Relaxed structures: P-62m Pt2Ge(10-10) on Fm-3m TaN(100)

2 cells of Pt2Ge(10-10) on 5 of TaN(100), with [0001] along [01-3]; the film is strained by +3.4% and −2.2% in the plane and −1.1% along its normal. The learned potential PET-MAD placed the film on the substrate, for up to three pairs of terminations. DFT then relaxed up to 6 Å on each side of the interface, with the rest of the substrate held and the rest of the film rigid, and the same atoms of each slab alone.

The interface (12 Ge, 30 N, 24 Pt and 30 Ta atoms), relaxed in r2SCAN+rVV10:
96
Lattice="3.1032 6.2063 0 -6.2063 3.1032 0 0 0 38.4" pbc="T T F"
N -3.381 3.003 7.375
N -0.277 3.003 7.375
N -3.381 6.106 7.375
N -0.277 6.106 7.375
N 2.826 6.106 7.375
Ta -1.831 1.448 7.736
Ta -4.934 4.551 7.736
Ta -1.831 4.551 7.736
Ta 1.272 4.551 7.736
Ta -1.831 7.654 7.736
Ta -3.341 3.025 9.662
Ta -0.238 3.025 9.662
Ta -3.341 6.128 9.662
Ta -0.238 6.128 9.662
Ta 2.865 6.128 9.662
N -1.789 1.476 9.913
N -4.892 4.58 9.913
N -1.789 4.58 9.913
N 1.314 4.58 9.913
N -1.789 7.683 9.913
N -3.404 3.011 11.916
N -0.301 3.011 11.916
N -3.404 6.114 11.916
N -0.301 6.114 11.916
N 2.802 6.114 11.916
Ta -1.844 1.462 12.128
Ta -4.947 4.565 12.128
Ta -1.844 4.565 12.128
Ta 1.259 4.565 12.128
Ta -1.844 7.668 12.128
Ta -3.552 2.985 14.127
Ta -0.254 5.961 14.124
Ta 3.001 6.077 14.129
N -1.804 1.455 14.227
Ta -0.246 3.189 14.171
Ta -3.352 6.061 14.166
N -1.954 4.476 14.343
N -5.006 4.692 14.345
N 1.456 4.598 14.367
N -1.792 7.49 14.395
N -3.236 3.076 16.322
Ta -1.903 1.487 16.421
N -0.238 2.879 16.398
N -3.366 6.075 16.352
N -0.305 6.225 16.365
Ta -4.859 4.388 16.489
Ta 1.165 4.537 16.543
Ta -1.649 4.614 16.514
N 2.751 6.097 16.453
Ta -1.804 7.796 16.595
N -1.749 1.424 18.448
N -4.898 4.677 18.517
Ta -3.525 2.893 18.613
N 1.465 4.41 18.639
N -1.971 4.533 18.569
Ta -0.243 3.101 18.723
Ta -0.152 5.957 18.653
N -1.925 7.46 18.689
Ta 2.89 6.088 18.958
Ta -3.327 6.024 19.274
Pt -4.859 3.522 21.159
Pt 1.561 6.172 21.182
Ge -2.755 2.179 21.251
Pt -0.332 2.668 21.252
Ge -0.687 5.094 21.264
Pt -2.987 5.905 21.711
Pt -0.566 6.945 23.133
Ge -2.858 8.083 23.07
Pt 0.885 4.234 23.215
Pt -2.174 3.567 23.321
Ge -4.512 4.869 23.377
Pt -0.766 1.082 23.511
Pt -4.359 2.83 24.923
Pt -2.628 5.938 24.88
Ge -0.464 4.839 25.182
Ge -2.165 1.785 25.302
Pt 0.715 2.359 25.546
Pt 2.255 5.319 25.504
Pt -2.359 3.824 26.829
Pt -0.808 6.927 26.829
Ge -5.275 3.358 27.08
Ge -3.724 6.462 27.08
Pt -1.192 1.298 27.472
Pt 0.36 4.401 27.472
Pt -3.943 2.671 28.888
Pt -2.392 5.775 28.888
Ge -1.362 3.322 29.111
Ge 0.19 6.426 29.111
Pt 0.961 2.16 29.342
Pt 2.513 5.263 29.342
Pt -1.5 1.451 30.699
Pt 0.051 4.554 30.699
Ge -5.326 3.365 31.025
Pt -2.857 4.067 31.041
Ge -3.775 6.468 31.025
Pt -1.305 7.171 31.041

The strained slab of P-62m Pt2Ge(10-10) alone (12 Ge and 24 Pt atoms), relaxed in r2SCAN+rVV10:
36
Lattice="3.1032 6.2063 0 -6.2063 3.1032 0 0 0 23.04" pbc="T T F"
Ge -2.533 2.117 6.576
Pt -0.125 2.52 6.663
Pt 1.551 6.017 6.706
Ge -0.678 4.924 6.765
Pt -4.734 3.303 6.925
Pt -2.902 5.915 7.241
Pt -0.508 6.97 8.446
Ge -2.875 8.036 8.48
Pt -2.054 3.565 8.71
Pt 0.908 4.123 8.685
Ge -4.4 4.818 8.772
Pt -0.718 1.096 8.927
Pt -4.314 2.785 10.307
Pt -2.58 5.929 10.303
Ge -0.424 4.827 10.596
Ge -2.134 1.755 10.69
Pt 2.302 5.308 10.883
Pt 0.807 2.286 10.966
Pt -2.299 3.789 12.22
Pt -0.748 6.892 12.22
Ge -5.215 3.324 12.471
Ge -3.664 6.427 12.471
Pt -1.132 1.263 12.863
Pt 0.42 4.367 12.863
Pt -3.884 2.636 14.279
Pt -2.332 5.74 14.279
Ge -1.302 3.288 14.501
Ge 0.25 6.391 14.501
Pt 1.021 2.125 14.732
Pt 2.573 5.228 14.732
Pt -1.44 1.416 16.09
Pt 0.111 4.519 16.09
Ge -5.266 3.33 16.415
Pt -2.797 4.033 16.431
Ge -3.715 6.433 16.415
Pt -1.245 7.136 16.431
